Relaxed surfaces of Te3La4Ge2KNa (P3m1)

Miller indices refer to the conventional cell with roughly a = 4.6 Å, c = 19.9 Å. A slab's termination, or an adsorbate's site, needn't be the most stable one. Unless it was free, the lattice is the bulk crystal's, which may come from another functional.

A (0001) slab (2 Ge, 1 K, 4 La, 1 Na and 3 Te atoms), relaxed in PBEsol with the first 5 atoms held:
11
Lattice="4.5579 0 0 -2.2789 3.9472 0 0 0 33.048" pbc="T T F"
Ge 0 2.631 12.582
La 2.279 1.316 14.254
Te 0 0 16.178
La 0 2.631 18.146
Ge 2.279 1.316 19.749
Na 0 2.631 7.719
Te 2.279 1.316 8.983
La 0 0 10.97
La 0 0 21.424
Te 0 2.631 23.341
K 2.279 1.316 25.262

A (01-13) slab (8 Ge, 4 K, 16 La, 4 Na and 12 Te atoms), relaxed in PBEsol with the first 19 atoms held:
44
Lattice="4.5579 0 0 -2.2789 23.2542 0 0 0 28.2904" pbc="T T F"
Te 2.279 14.389 11.76
La 0 16.806 11.858
Ge 2.279 18.83 12.189
La 0 20.939 12.47
Te 0 0.011 12.623
La 2.279 2.374 12.753
Ge 0 4.424 13.069
La 2.279 6.53 13.352
Te 0 8.854 13.506
K 2.279 11.15 13.676
Na 2.279 14.732 14.614
Te 0 16.399 15.157
La 2.279 18.816 15.255
Ge 0 20.84 15.586
La 2.279 22.949 15.867
Te 2.279 2.021 16.02
La 0 4.384 16.15
Ge 2.279 6.434 16.466
La 0 8.541 16.749
Na 2.279 11.147 6.826
Te 0 12.627 7.839
La 2.279 15.015 8.596
Ge 0 16.892 8.886
La 2.279 19.032 9.219
Te 0 21.334 9.168
La 0 0.432 9.516
Ge 2.279 2.35 9.768
Te 2.279 6.696 9.948
La 0 4.481 10.076
K 0 9.018 10.101
Na 0 12.804 10.795
Te 2.279 10.955 16.911
K 0 13.261 17.457
Na 0 16.962 18.051
La 0 20.823 18.598
Ge 2.279 22.877 18.845
Te 2.279 18.508 18.93
La 2.279 1.609 19.113
La 2.279 6.317 19.441
Te 0 3.934 19.455
Ge 0 8.401 19.731
La 2.279 10.441 20.029
Te 0 12.706 20.723
K 2.279 15.077 21.221

A (01-13) slab (16 Ge, 8 K, 32 La, 8 Na and 24 Te atoms), relaxed in PBEsol with the first 36 atoms held:
88
Lattice="4.5579 0 0 0 46.5083 0 0 0 29.2284" pbc="T T F"
Na 2.279 14.732 12.155
Na 0 37.986 12.155
Te 0 16.399 12.698
Te 2.279 39.653 12.698
La 2.279 18.816 12.796
La 0 42.07 12.796
Ge 0 20.84 13.127
Ge 2.279 44.094 13.127
La 2.279 22.949 13.408
La 0 46.203 13.408
Te 2.279 2.021 13.561
Te 0 25.275 13.561
La 0 4.384 13.691
La 2.279 27.638 13.691
Ge 2.279 6.434 14.007
Ge 0 29.688 14.007
La 0 8.541 14.29
La 2.279 31.795 14.29
Te 2.279 10.864 14.444
Te 0 34.118 14.444
K 0 13.16 14.614
K 2.279 36.414 14.614
Na 0 16.742 15.552
Na 2.279 39.996 15.552
Te 2.279 18.409 16.095
Te 0 41.663 16.095
La 0 20.826 16.193
La 2.279 44.08 16.193
Ge 2.279 22.85 16.524
Ge 0 46.104 16.524
La 2.279 1.705 16.806
La 0 24.959 16.806
Te 0 4.031 16.958
Te 2.279 27.285 16.958
La 2.279 6.394 17.088
La 0 29.648 17.088
K 0 6.096 7.907
Na 2.279 36.258 8.078
Na 0 12.712 8.324
Te 0 37.744 9.111
Te 2.279 14.361 9.153
La 0 16.873 9.574
La 2.279 40.207 9.58
Ge 2.279 18.791 9.816
Ge 0 42.125 9.819
Te 0 0.108 10.087
La 0 20.966 10.147
Te 2.279 23.296 10.099
Te 0 8.715 10.207
La 2.279 44.263 10.159
La 2.279 2.438 10.472
La 0 25.669 10.456
Ge 0 4.446 10.633
Ge 2.279 27.601 10.7
Te 2.279 31.963 10.867
La 0 29.74 11.009
La 2.279 6.565 11.097
K 2.279 10.979 11.056
K 0 34.293 11.056
Ge 0 8.409 17.265
Ge 2.279 31.713 17.353
La 2.279 10.545 17.636
La 0 33.842 17.641
Te 2.279 36.252 17.822
Te 0 12.916 17.873
K 0 38.547 18.364
K 2.279 15.18 18.77
Na 0 42.153 19.007
Na 2.279 18.953 19.119
Te 0 20.691 19.547
La 2.279 22.897 19.529
La 0 46.025 19.524
Ge 2.279 1.552 19.774
Ge 0 24.996 19.783
Te 2.279 43.72 19.853
La 0 3.525 20.048
La 2.279 26.94 20.061
La 0 8.111 20.293
La 2.279 31.633 20.346
Te 2.279 5.791 20.365
Te 0 29.276 20.387
Ge 2.279 10.05 20.557
Ge 0 33.726 20.626
La 2.279 35.754 20.943
La 0 12.188 21.027
Te 0 38.026 21.626
Te 2.279 14.061 21.86
K 2.279 40.387 22.167

A (01-14) slab (8 Ge, 4 K, 16 La, 4 Na and 12 Te atoms), relaxed in PBEsol with the first 22 atoms held:
44
Lattice="4.5579 0 0 0 25.4916 0 0 0 25.7046" pbc="T T F"
K 2.279 11.19 10.919
Te 0 8.892 11.056
La 2.279 2.37 11.174
Ge 0 4.443 11.214
La 2.279 6.568 11.213
Te 0 0.01 11.359
Na 2.279 14.865 11.371
La 2.279 18.998 11.462
Ge 0 21.048 11.521
La 2.279 23.176 11.518
Te 0 16.589 11.687
K 0 13.634 14.018
Te 2.279 11.337 14.155
La 0 4.814 14.273
Ge 2.279 6.888 14.312
La 0 9.013 14.312
Te 2.279 2.455 14.458
Na 0 17.31 14.47
La 0 0.129 14.617
La 0 21.443 14.561
Ge 2.279 23.493 14.62
Te 2.279 19.034 14.786
Na 0 12.815 7.296
K 0 8.529 7.703
Te 2.279 6.226 7.878
Ge 2.279 1.916 8.221
La 0 4.069 8.237
Te 2.279 23.105 8.193
La 0 25.475 8.227
Te 2.279 14.29 8.383
La 0 16.739 8.519
Ge 2.279 18.665 8.513
La 0 20.824 8.545
La 2.279 7.167 17.275
Ge 0 9.283 17.29
La 2.279 11.306 17.286
Te 0 13.657 17.401
Ge 0 0.524 17.57
La 2.279 2.495 17.579
Te 0 4.842 17.61
Na 2.279 19.985 17.609
La 2.279 23.92 17.59
K 2.279 15.905 17.891
Te 0 21.719 17.965
